Relaxed point defects in ZrYb4N4 (R-3m)

Each is one defect in a periodic cell, named by the atoms that it adds and removes. Nearby atoms may have rearranged, and its site needn't be the most stable one. Unless it was free, the lattice is the bulk crystal's, which may come from another functional.

One interstitial H atom (HN28Yb28Zr7), relaxed in r2SCAN with the lattice free:
64
Lattice="6.7219 -5.8355 -0.0009 -5.0414 0.9744 14.2186 3.3621 -9.7261 -14.219" pbc="T T T"
Yb 5.043 -10.701 -11.542
N 8.4 -12.64 -10.079
N 3.361 -9.722 -10.067
Yb 1.669 -8.749 -8.865
Yb 6.721 -11.673 -8.843
Yb 5.039 -8.764 -8.845
H 5.042 -10.699 -7.138
Yb 5.045 -12.635 -5.432
Yb 3.364 -9.726 -5.433
Yb 6.714 -9.726 -5.433
Yb 1.694 -6.814 -5.411
N 3.362 -11.666 -4.212
N 6.724 -11.677 -4.21
N 1.685 -8.759 -4.198
N 5.039 -8.75 -4.211
N 3.364 -5.831 -4.184
Yb 1.681 -10.698 -2.729
Yb 5.042 -10.697 -2.735
Yb 0.001 -7.779 -2.73
Yb 3.363 -7.784 -2.726
Yb 6.722 -7.78 -2.73
Yb 1.677 -4.862 -2.726
N 5.044 -12.643 -1.274
N 0.001 -9.729 -1.273
N 3.361 -9.721 -1.273
N 1.68 -6.812 -1.272
N 5.047 -6.805 -1.272
N 0 -3.895 -1.272
N 3.358 -3.888 -1.272
Zr 3.361 -11.67 -0.031
Zr 1.682 -8.754 -0.027
Zr 5.041 -8.753 -0.031
Zr 0 -5.835 -0.029
Zr 3.361 -5.836 -0.029
Zr 1.682 -2.919 -0.027
N 1.682 -10.703 1.215
N 5.043 -10.695 1.215
N 0 -7.781 1.215
N 3.365 -7.784 1.214
N 1.675 -4.868 1.214
N 5.043 -4.861 1.214
N 0.001 -1.942 1.215
Yb 3.363 -9.726 2.671
Yb -1.68 -6.809 2.672
Yb 1.68 -6.812 2.668
Yb 5.046 -6.81 2.668
Yb 0.001 -3.892 2.672
Yb 3.36 -3.889 2.668
N -0.003 -5.841 4.141
N 3.359 -5.841 4.126
N -1.669 -2.91 4.137
N 1.682 -8.758 4.154
N 1.684 -2.922 4.153
Yb 3.375 -7.777 5.353
Yb -1.68 -4.864 5.36
Yb 1.679 -4.883 5.355
Yb 0.008 -1.946 5.375
Yb 0.002 -5.815 8.806
Yb 3.361 -5.834 8.801
Yb -1.694 -2.921 8.807
N 1.685 -4.857 10.02
N -3.372 -1.953 10.024
Yb 0.002 -3.886 11.493
Zr 1.681 -4.863 14.19
